Relaxed crystal structures

CaV2O6 (C2/m), no spin, relaxed in r2SCAN:
{"group": "C2/m", "cell": {"a": 9.358, "b": 3.579, "c": 7.126, "beta": 111.78}, "sites": [["Ca", "2a", 0, 0, 0], ["V", "4i", 0.1883, 0, 0.6384], ["O", "4i", 0.0308, 0, 0.6928], ["O", "4i", 0.3026, 0, 0.4348], ["O", "4i", 0.3318, 0, 0.8646]]}

NaVWO6 (P3), relaxed in PBEsol:
{"group": "P3", "cell": {"a": 5.038, "c": 5.154}, "sites": [["Na", "1a", 0, 0, 0], ["V", "1b", "1/3", "2/3", 0.5659], ["W", "1c", "2/3", "1/3", 0.4485], ["O", "3d", 0.3843, 0.9993, 0.7104], ["O", "3d", 0.6227, -0.0096, 0.2968]]}

NaVWO6 (Cm), relaxed in PBEsol:
{"group": "Cm", "cell": {"a": 9.424, "b": 3.672, "c": 7.269, "beta": 112.36}, "sites": [["Na", "2a", 0, 0, 0], ["V", "2a", 0.8126, 0, 0.3512], ["W", "2a", 0.1746, 0, 0.6137], ["O", "2a", 0.9769, 0, 0.312], ["O", "2a", 0.0138, 0, 0.6811], ["O", "2a", 0.6784, 0, 0.1318], ["O", "2a", 0.3251, 0, 0.8447], ["O", "2a", 0.2983, 0, 0.4249], ["O", "2a", 0.6833, 0, 0.5421]]}

NaVWO6 (P-1), relaxed in r2SCAN:
{"group": "P-1", "cell": {"a": 5.095, "b": 7.298, "c": 7.239, "alpha": 89.98, "beta": 111.04, "gamma": 110.95}, "sites": [["Na", "1a", 0, 0, 0], ["Na", "1c", 0, 0.5, 0], ["V", "2i", 0.6398, 0.9117, 0.3613], ["W", "2i", 0.6327, 0.4039, 0.3662], ["O", "2i", 0.9471, 0.9868, 0.3097], ["O", "2i", 0.9687, 0.4927, 0.3157], ["O", "2i", 0.3577, 0.8372, 0.1468], ["O", "2i", 0.3468, 0.3381, 0.1302], ["O", "2i", 0.6147, 0.1536, 0.437], ["O", "2i", 0.6143, 0.6528, 0.4434]]}

NaSnVO4 (Imma), relaxed in r2SCAN:
{"group": "Imma", "cell": {"a": 6.316, "b": 6.063, "c": 9.112}, "sites": [["Na", "4e", 0, 0.25, 0.8847], ["V", "4b", 0, 0, 0.5], ["Sn", "4c", 0.25, 0.25, 0.25], ["O", "8h", 0, 0.4735, 0.2678], ["O", "8i", 0.2092, 0.25, 0.478]]}

NaBaVO4 (Cmcm), relaxed in r2SCAN:
{"group": "Cmcm", "cell": {"a": 5.968, "b": 9.774, "c": 7.659}, "sites": [["Na", "4b", 0, 0.5, 0], ["Ba", "4c", 0, 0.1849, 0.25], ["V", "4c", 0, 0.8378, 0.25], ["O", "8g", 0.2677, 0.4417, 0.25], ["O", "8f", 0, 0.268, 0.5734]]}

NaVWO6 (P-1), relaxed in r2SCAN:
{"group": "P-1", "cell": {"a": 5.054, "b": 10.09, "c": 5.092, "alpha": 90.14, "beta": 89.98, "gamma": 119.98}, "sites": [["Na", "1a", 0, 0, 0], ["Na", "1c", 0, 0.5, 0], ["V", "2i", 0.329, 0.3394, 0.5648], ["W", "2i", 0.3356, 0.8267, 0.5567], ["O", "2i", 0.3804, 0.0027, 0.7087], ["O", "2i", 0.3771, 0.5001, 0.7071], ["O", "2i", 0.0002, 0.1951, 0.7066], ["O", "2i", 0.9923, 0.6814, 0.711], ["O", "2i", 0.6158, 0.3113, 0.7036], ["O", "2i", 0.631, 0.81, 0.7182]]}
